Relaxed structures: Fm-3m KBr(110) on P-4m2 HgCdTe2(112) [zincblende (110)]

2 cells of KBr(110) on 1 of HgCdTe2(112), with [001] along [1-10]; the film is strained by −0.1% and −0.4% in the plane and +0.2% along its normal. The learned potential PET-MAD placed the film on the substrate, for up to three pairs of terminations. DFT then relaxed up to 6 Å on each side of the interface, with the rest of the substrate held and the rest of the film rigid, and the same atoms of each slab alone.

The interface (16 Br, 10 Cd, 10 Hg, 16 K and 20 Te atoms), relaxed in r2SCAN+rVV10:
72
Lattice="6.518 0 0 0 9.2441 0 0 0 53.76" pbc="T T F"
Te 4.724 2.278 7.042
Te 4.772 6.883 6.997
Cd 6.079 4.57 7.842
Hg 6.069 9.223 7.816
Hg 3.407 6.884 9.437
Cd 3.315 2.249 9.481
Te 1.703 4.575 9.594
Te 1.679 9.176 9.592
Te 4.888 2.227 11.858
Hg 0 4.543 11.863
Te 4.888 6.859 11.868
Cd 0 9.165 11.863
Hg 3.259 2.245 14.175
Te 1.629 4.561 14.179
Cd 3.259 6.867 14.175
Te 1.629 9.173 14.169
Te 4.888 2.263 16.49
Cd 0 4.569 16.485
Te 4.888 6.875 16.48
Hg 0 9.191 16.485
Cd 3.259 2.272 18.797
Te 1.629 4.578 18.791
Hg 3.259 6.894 18.797
Te 1.629 9.21 18.801
Te 4.888 2.28 21.102
Hg 0 4.596 21.108
Te 4.888 6.912 21.112
Cd 0 9.218 21.108
Hg 3.259 2.298 23.419
Te 1.629 4.614 23.423
Cd 3.259 6.92 23.419
Te 1.629 9.226 23.413
Te 4.912 2.281 25.719
Cd 0.023 4.576 25.743
Te 4.938 6.913 25.695
Hg 0.09 0.005 25.787
Hg 2.978 6.855 27.639
Cd 3.132 2.273 27.846
Te 1.483 4.545 28.122
Te 1.537 9.21 28.154
Br 4.077 2.269 30.489
K 0.706 6.868 30.633
Br 4.029 6.884 30.576
K 0.74 2.26 30.68
K 3.977 4.583 32.817
K 3.99 9.18 32.824
Br 0.72 4.562 32.923
Br 0.733 9.196 32.919
K 0.723 2.254 35.2
Br 3.982 2.254 35.2
K 0.723 6.876 35.2
Br 3.982 6.876 35.2
Br 0.723 4.565 37.52
K 3.982 4.565 37.52
Br 0.723 9.188 37.52
K 3.982 9.188 37.52
K 0.723 2.254 39.839
Br 3.982 2.254 39.839
K 0.723 6.876 39.839
Br 3.982 6.876 39.839
Br 0.723 4.565 42.159
K 3.982 4.565 42.159
Br 0.723 9.188 42.159
K 3.982 9.188 42.159
K 0.727 2.256 44.523
Br 3.987 2.256 44.484
K 0.727 6.878 44.523
Br 3.987 6.878 44.484
K 3.98 4.564 46.701
K 3.98 9.186 46.701
Br 0.723 4.572 46.763
Br 0.723 9.194 46.763

The strained slab of Fm-3m KBr(110) alone (16 Br and 16 K atoms), relaxed in r2SCAN+rVV10:
32
Lattice="6.518 0 0 0 9.2441 0 0 0 30.24" pbc="T T F"
Br 3.981 2.257 7.037
Br 3.981 6.879 7.037
K 0.72 2.253 7.099
K 0.72 6.875 7.099
Br 0.722 4.567 9.314
K 3.982 4.566 9.275
Br 0.722 9.189 9.314
K 3.982 9.188 9.275
K 0.723 2.254 11.639
Br 3.982 2.254 11.639
K 0.723 6.876 11.639
Br 3.982 6.876 11.639
Br 0.723 4.565 13.959
K 3.982 4.565 13.959
Br 0.723 9.188 13.959
K 3.982 9.188 13.959
K 0.723 2.254 16.279
Br 3.982 2.254 16.279
K 0.723 6.876 16.279
Br 3.982 6.876 16.279
Br 0.723 4.565 18.598
K 3.982 4.565 18.598
Br 0.723 9.188 18.598
K 3.982 9.188 18.598
Br 3.987 2.256 20.924
Br 3.987 6.878 20.924
K 0.727 2.256 20.962
K 0.727 6.878 20.962
K 3.98 4.564 23.14
K 3.98 9.186 23.14
Br 0.723 4.572 23.203
Br 0.723 9.194 23.203
